Relaxed surfaces of LaPtIn2 (Cmcm)

Miller indices refer to the conventional cell with roughly a = 4.6 Å, b = 10.5 Å, c = 7.7 Å. A slab's termination, or an adsorbate's site, needn't be the most stable one. Unless it was free, the lattice is the bulk crystal's, which may come from another functional.

A (010) slab (12 In, 6 La and 6 Pt atoms), relaxed in r2SCAN:
24
Lattice="4.5877 0 0 0 7.6026 0 0 0 30.4002" pbc="T T F"
La 0 5.702 8.082
In 2.294 0.437 8.513
In 2.294 3.364 8.513
Pt 0 1.901 9.375
Pt 2.294 5.702 10.256
In 0 4.173 10.965
In 0 7.231 10.965
La 2.294 1.901 11.694
La 2.294 5.702 13.266
In 0 0.396 14.022
In 0 3.405 14.022
Pt 2.294 1.901 14.783
Pt 0 5.702 15.617
In 2.294 4.198 16.378
In 2.294 7.206 16.378
La 0 1.901 17.134
La 0 5.702 18.706
In 2.294 0.372 19.435
In 2.294 3.429 19.435
Pt 0 1.901 20.144
Pt 2.294 5.702 21.025
In 0 4.238 21.888
In 0 7.166 21.888
La 2.294 1.901 22.318

A (130) slab (16 In, 8 La and 8 Pt atoms), relaxed in r2SCAN:
32
Lattice="7.6026 0 0 0 8.7818 0 0 0 26.2807" pbc="T T F"
La 5.702 3.904 8.391
Pt 5.702 7.27 8.354
In 4.052 0.709 8.593
In 7.352 0.709 8.593
In 0.493 6.22 8.936
In 3.308 6.22 8.936
La 1.901 3.048 9.566
Pt 1.901 8.45 10.051
Pt 5.702 2.231 10.752
La 5.702 7.638 11.063
In 4.172 4.475 11.51
In 7.232 4.475 11.51
In 0.383 1.145 11.913
In 3.418 1.145 11.913
La 1.901 6.702 12.374
Pt 1.901 3.387 12.756
Pt 5.702 5.806 13.525
La 5.702 2.491 13.907
In 4.184 8.048 14.367
In 7.22 8.048 14.367
In 0.37 4.718 14.77
In 3.431 4.718 14.77
La 1.901 1.555 15.218
Pt 1.901 6.962 15.529
Pt 5.702 0.743 16.23
La 5.702 6.146 16.714
In 4.295 2.973 17.344
In 7.109 2.973 17.344
In 0.251 8.485 17.687
In 3.551 8.485 17.687
Pt 1.901 1.924 17.927
La 1.901 5.289 17.89

A (021) slab (12 In, 6 La and 6 Pt atoms), relaxed in r2SCAN:
24
Lattice="4.5877 0 0 2.2939 9.3576 0 0 0 28.0265" pbc="T T F"
La 4.584 1.725 8.081
In 4.585 8.6 8.298
In 2.29 4.279 8.641
Pt 2.292 7.163 9.001
In 4.585 6.001 9.992
Pt 4.591 3.275 10.457
In 2.294 1.611 10.626
La 2.294 8.605 11.33
La 2.293 4.612 12.181
In 4.587 2.2 13.039
Pt 2.294 0.543 13.287
In 4.587 7.09 13.267
Pt 2.293 6.188 14.739
In 2.294 8.998 14.76
In 4.588 4.531 14.987
La 2.295 2.119 15.846
La 4.588 7.484 16.697
In 2.294 5.12 17.4
Pt 4.585 3.456 17.569
In 4.59 0.73 18.035
Pt 4.59 8.925 19.026
In 2.298 2.451 19.386
In 2.296 7.488 19.728
La 4.591 5.005 19.945

A (170) slab (32 In, 16 La and 16 Pt atoms), relaxed in r2SCAN:
64
Lattice="7.6026 0 0 0 16.9586 0 0 0 27.5131" pbc="T T F"
In 4.1 14.641 7.963
In 7.304 14.641 7.963
La 1.901 0.093 8.227
Pt 5.702 12.434 8.412
In 4.232 2.121 9.328
In 7.172 2.121 9.328
La 5.702 9.395 9.312
In 0.509 11.666 9.271
In 3.293 11.666 9.271
Pt 5.702 16.639 9.504
La 1.901 4.405 9.563
Pt 1.901 14.125 9.603
In 4.221 6.438 10.644
In 7.183 6.438 10.644
Pt 5.702 4.026 10.83
La 1.901 8.828 10.821
La 5.702 13.648 10.891
Pt 1.901 1.523 10.974
In 0.385 16.081 10.955
In 3.416 16.081 10.955
Pt 5.702 8.416 12.101
In 4.187 10.785 12.239
In 7.216 10.785 12.239
La 5.702 1.027 12.332
In 0.369 3.481 12.32
In 3.432 3.481 12.32
Pt 1.901 5.883 12.292
La 1.901 13.183 12.354
La 5.702 5.441 13.695
In 0.359 7.856 13.653
In 3.442 7.856 13.653
Pt 5.702 12.719 13.75
La 1.901 0.57 13.818
Pt 1.901 10.251 13.763
In 4.16 15.114 13.86
In 7.243 15.114 13.86
Pt 5.702 0.128 15.221
In 4.17 2.53 15.193
In 7.234 2.53 15.193
La 1.901 4.985 15.181
La 5.702 9.786 15.159
In 0.386 12.184 15.274
In 3.415 12.184 15.274
Pt 1.901 14.554 15.412
Pt 5.702 4.489 16.539
In 4.186 6.888 16.558
In 7.218 6.888 16.558
La 1.901 9.322 16.623
Pt 1.901 1.985 16.683
La 5.702 14.142 16.692
In 0.419 16.532 16.869
In 3.382 16.532 16.869
Pt 5.702 8.845 17.91
La 5.702 1.606 17.95
Pt 1.901 6.33 18.009
In 0.431 3.89 18.185
In 3.371 3.89 18.185
In 4.31 11.303 18.242
In 7.094 11.303 18.242
La 1.901 13.575 18.201
Pt 1.901 10.536 19.101
La 5.702 5.918 19.286
In 0.299 8.329 19.55
In 3.503 8.329 19.55
